Relaxed structures: In0.5625Ga0.4375As/In0.125Al0.875As on In0.9375Al0.0625P(001)

Each layer is strained to the substrate's lattice, and an alloy is one quasirandom cell.

Bulk In0.125Al0.875As, strained in its (001) plane (In0.125Al0.875As), relaxed in r2SCAN+rVV10:
{"group": "C2", "cell": {"a": 11.718, "b": 11.718, "c": 11.137, "beta": 90.0}, "sites": [["Al", "4c", 0.1232, 0.375, 0.8728], ["Al", "4c", 0.1233, 0.375, 0.3771], ["Al", "4c", 0.1248, 0.6231, 0.6223], ["Al", "4c", 0.125, 0.1269, 0.1273], ["Al", "4c", 0.125, 0.1268, 0.6233], ["Al", "4c", 0.1252, 0.6231, 0.1271], ["Al", "4c", 0.1268, 0.8749, 0.3771], ["As", "2a", 0, 0.2501, 0], ["As", "2a", 0, 0.7382, 0], ["As", "2b", 0, 0.2514, 0.5], ["As", "2b", 0, 0.7501, 0.5], ["As", "4c", 0.0007, 0.4992, 0.2524], ["As", "4c", 0.0059, 0.0058, 0.2576], ["As", "4c", 0.2437, 0.2445, 0.2599], ["As", "4c", 0.2441, 0.5061, 0.9924], ["As", "4c", 0.2495, 0.4993, 0.4978], ["As", "4c", 0.25, 0.25, 0.7498], ["In", "4c", 0.127, 0.8754, 0.8728]]}

A superlattice of the two layers (20 Al, 48 As, 11 Ga and 17 In atoms), relaxed in r2SCAN:
96
Lattice="8.2859 0 0 0 8.2859 0 0 0 34.5034" pbc="T T T"
Ga 4.142 4.187 0.842
In 8.28 4.182 0.788
In 8.279 8.239 0.839
In 4.146 8.247 0.852
As 6.133 4.146 2.298
As 2.15 4.248 2.263
As 2.066 8.175 2.418
As 6.216 0.005 2.456
Ga 6.201 6.164 3.743
In 2.082 2.122 3.787
Ga 6.199 2.13 3.758
Ga 2.084 6.156 3.779
As 4.154 6.122 5.135
As 8.274 6.11 5.116
As 4.258 2.168 5.244
As 8.168 2.175 5.223
Ga 4.184 4.182 6.639
Ga 8.243 4.18 6.634
In 4.184 8.252 6.654
In 8.237 8.251 6.654
As 2.072 4.15 7.948
As 6.213 4.248 8.075
As 2.077 0.009 8.158
As 6.2 8.183 8.284
In 2.094 2.144 9.64
In 6.198 2.132 9.647
In 2.092 6.156 9.636
Ga 6.203 6.155 9.638
As 4.256 6.105 11.141
As 8.181 6.186 11.067
As 0.003 2.082 11.186
As 4.147 2.183 11.262
Ga 4.191 4.183 12.675
In 8.247 4.174 12.713
In 8.237 8.24 12.686
In 4.185 8.251 12.671
As 2.19 4.249 14.089
As 6.101 4.145 14.233
As 2.074 8.175 14.195
As 6.204 0.002 14.337
In 2.111 2.104 15.596
Ga 2.115 6.175 15.592
Ga 6.17 6.183 15.649
Ga 6.163 2.107 15.659
As 0.024 6.092 16.921
As 8.201 2.188 17.031
As 4.116 6.213 17.062
As 4.218 2.07 17.171
In 0.012 8.248 18.413
Al 0.005 4.176 18.454
Al 4.136 4.174 18.472
Al 4.135 8.253 18.475
As 6.218 4.268 19.802
As 2.067 4.146 19.866
As 6.131 8.168 19.873
As 2.156 8.285 19.938
Al 2.082 2.086 21.278
In 6.205 2.091 21.268
Al 2.083 6.201 21.282
Al 6.203 6.201 21.309
As 0.096 2.07 22.731
As 0.007 6.215 22.663
As 4.136 6.204 22.683
As 4.047 2.077 22.75
Al 0.017 4.155 24.061
Al 4.128 4.153 24.064
Al 0.016 8.273 24.065
Al 4.127 8.272 24.069
As 6.216 0 25.427
As 6.206 4.141 25.406
As 2.081 4.152 25.432
As 2.07 8.277 25.454
Al 2.084 2.083 26.798
Al 6.202 2.083 26.794
Al 2.083 6.202 26.794
Al 6.201 6.202 26.79
As 0.002 2.157 28.129
As 0.01 6.126 28.109
As 4.142 2.069 28.194
As 4.131 6.216 28.175
Al 0.019 4.154 29.565
Al 4.127 4.153 29.554
In 0.026 8.274 29.61
Al 4.127 8.274 29.564
As 6.211 4.23 30.877
As 2.08 4.14 30.974
As 6.094 8.198 31
As 2.204 0.005 31.097
Al 2.116 2.105 32.418
In 6.175 2.107 32.418
Al 2.112 6.183 32.4
Al 6.178 6.178 32.37
As 8.272 6.224 33.663
As 0.104 2.055 33.798
As 4.162 6.108 33.804
As 4.043 2.179 33.939
